Relaxed structures: In0.125Al0.4375Ga0.4375N/Al0.125Ga0.875N on GaN(0001)

Each layer is strained to the substrate's lattice, and an alloy is one quasirandom cell.

A superlattice of the two layers (Al14Ga30In4N48), relaxed in r2SCAN:
96
Lattice="6.364 0 0 -3.182 5.5114 0 0 0 30.9715" pbc="T T T"
N 0.096 3.583 0.527
N 3.079 3.593 0.6
N 4.775 0.957 0.669
N 1.584 1.067 0.655
Al -0.009 1.866 1.248
Al 3.186 1.855 1.24
In -1.581 4.575 1.281
Ga 1.575 4.581 1.272
N 3.278 1.904 3.121
N -0.094 1.954 3.145
N 1.547 4.572 3.26
N -1.557 4.473 3.39
Ga 4.774 0.938 3.848
In 1.588 0.966 3.916
Al 0.004 3.661 3.922
Ga 3.169 3.66 3.915
N 4.776 0.879 5.828
N 0.047 3.677 5.837
N 3.145 3.676 5.882
N 1.598 0.919 6.022
Ga -0.02 1.836 6.52
Ga 3.211 1.833 6.537
Ga -1.584 4.566 6.514
Al 1.593 4.595 6.468
N 1.629 4.628 8.366
N -0.015 1.797 8.458
N 3.202 1.834 8.483
N -1.622 4.607 8.484
Al 1.592 0.94 9.027
Al 4.776 0.91 9.048
Ga 0.029 3.674 9.017
Al 3.159 3.672 9.011
N 1.589 1.06 10.921
N 0.106 3.59 10.931
N 3.076 3.592 10.877
N 4.777 0.945 10.951
Al 3.186 1.849 11.533
Al -0.002 1.845 11.555
In -1.597 4.582 11.598
Ga 1.595 4.587 11.608
N -0.086 1.934 13.448
N 3.282 1.893 13.424
N 1.558 4.571 13.591
N -1.552 4.473 13.704
Ga 4.783 0.938 14.171
In 1.594 0.963 14.245
Al 0.007 3.645 14.219
Ga 3.178 3.651 14.224
N 0.015 3.603 16.13
N 4.816 0.934 16.162
N 3.177 3.651 16.177
N 1.558 0.929 16.36
Al -0.011 1.839 16.841
Ga 3.204 1.827 16.844
Ga -1.576 4.552 16.816
Ga 1.583 4.581 16.791
N -0.016 1.88 18.732
N 3.192 1.834 18.776
N -1.555 4.554 18.772
N 1.551 4.568 18.755
Ga 1.58 0.913 19.352
Ga 4.779 0.91 19.385
Al -0.001 3.665 19.373
Ga 3.178 3.674 19.382
N 1.585 0.917 21.308
N 4.773 0.914 21.328
N 0 3.672 21.265
N 3.178 3.675 21.328
Ga 0.001 1.843 21.939
Ga 3.176 1.833 21.945
Ga -1.585 4.591 21.937
Ga 1.58 4.587 21.948
N -0.001 1.844 23.886
N 3.177 1.838 23.899
N -1.589 4.597 23.891
N 1.583 4.594 23.899
Ga 1.583 0.922 24.531
Ga 4.774 0.925 24.524
Ga -0.006 3.675 24.536
Ga 3.182 3.68 24.522
N 1.55 0.943 26.489
N 4.808 0.946 26.478
N -0.006 3.641 26.489
N 3.182 3.685 26.473
Al -0.005 1.843 27.093
Ga 3.181 1.839 27.088
Ga -1.591 4.603 27.117
Ga 1.585 4.606 27.092
N 3.184 1.838 29.028
N -0.008 1.879 28.986
N 1.552 4.593 29.037
N -1.56 4.587 29.085
Al 0.015 3.665 29.63
Ga 3.158 3.678 29.645
Ga 4.779 0.929 29.669
Ga 1.579 0.953 29.667

A superlattice of the two layers (Al12Ga33In3N48), relaxed in r2SCAN:
96
Lattice="6.364 0 0 -3.182 5.5114 0 0 0 30.9715" pbc="T T T"
N -0.091 1.941 0.638
N 3.282 1.898 0.613
N -1.547 4.462 0.63
N 1.554 4.572 0.682
In 1.592 0.919 1.318
Ga 4.777 0.926 1.298
Al -0.004 3.675 1.309
Ga 3.194 3.678 1.301
N 0.032 3.7 3.234
N 4.775 0.886 3.263
N 3.155 3.698 3.278
N 1.596 0.924 3.429
Ga 3.207 1.849 3.938
Ga -0.019 1.852 3.925
Ga -1.586 4.58 3.946
Al 1.591 4.601 3.877
N 1.625 4.63 5.778
N -0.016 1.805 5.867
N 3.197 1.842 5.89
N -1.625 4.613 5.91
Al 1.589 0.949 6.446
Ga 0.028 3.678 6.436
Al 3.154 3.676 6.428
Al 4.773 0.916 6.457
N 1.584 1.065 8.343
N 3.071 3.596 8.293
N 4.773 0.95 8.365
N 0.1 3.593 8.351
Al -0.008 1.849 8.979
Al 3.183 1.854 8.953
In -1.604 4.584 9.018
Ga 1.592 4.591 9.023
N 3.279 1.899 10.846
N -0.094 1.936 10.878
N 1.555 4.571 11.002
N -1.56 4.47 11.126
Ga 4.774 0.934 11.595
Al 0.006 3.653 11.641
In 1.591 0.962 11.659
Ga 3.17 3.654 11.656
N 4.777 0.871 13.584
N 0.05 3.667 13.553
N 3.141 3.671 13.623
N 1.592 0.91 13.766
Ga -1.578 4.55 14.242
Al 1.584 4.578 14.213
Ga -0.018 1.84 14.269
Ga 3.205 1.83 14.272
N 1.551 4.564 16.125
N 3.195 1.831 16.206
N -0.012 1.873 16.216
N -1.554 4.548 16.201
Ga 1.59 0.903 16.793
Ga 4.775 0.895 16.816
Al 0.007 3.67 16.803
Ga 3.172 3.675 16.805
N 1.592 0.911 18.745
N 0.007 3.673 18.697
N 4.774 0.906 18.76
N 3.177 3.673 18.756
Ga 0.003 1.839 19.366
Ga 3.181 1.83 19.381
Ga -1.582 4.585 19.371
Ga 1.584 4.584 19.392
N 0.001 1.838 21.317
N 3.182 1.832 21.335
N -1.586 4.59 21.326
N 1.586 4.59 21.341
Ga 1.586 0.917 21.966
Ga 4.779 0.92 21.968
Ga -0.002 3.667 21.972
Ga 3.184 3.673 21.958
N 1.552 0.938 23.925
N 4.811 0.94 23.927
N -0.003 3.632 23.922
N 3.183 3.676 23.906
Al 0 1.84 24.539
Ga 3.18 1.835 24.531
Ga -1.589 4.594 24.541
Ga 1.587 4.593 24.531
N 0.001 1.879 26.438
N 3.179 1.838 26.478
N -1.557 4.578 26.495
N 1.555 4.576 26.481
Ga 1.582 0.924 27.105
Ga 4.781 0.919 27.088
Al 0.002 3.671 27.076
Ga 3.176 3.682 27.094
N 4.78 0.913 29.034
N 0.007 3.677 28.967
N 3.177 3.686 29.038
N 1.587 0.92 29.07
Ga -0.016 1.862 29.668
Ga 3.2 1.85 29.656
Ga -1.578 4.571 29.659
Ga 1.58 4.588 29.678
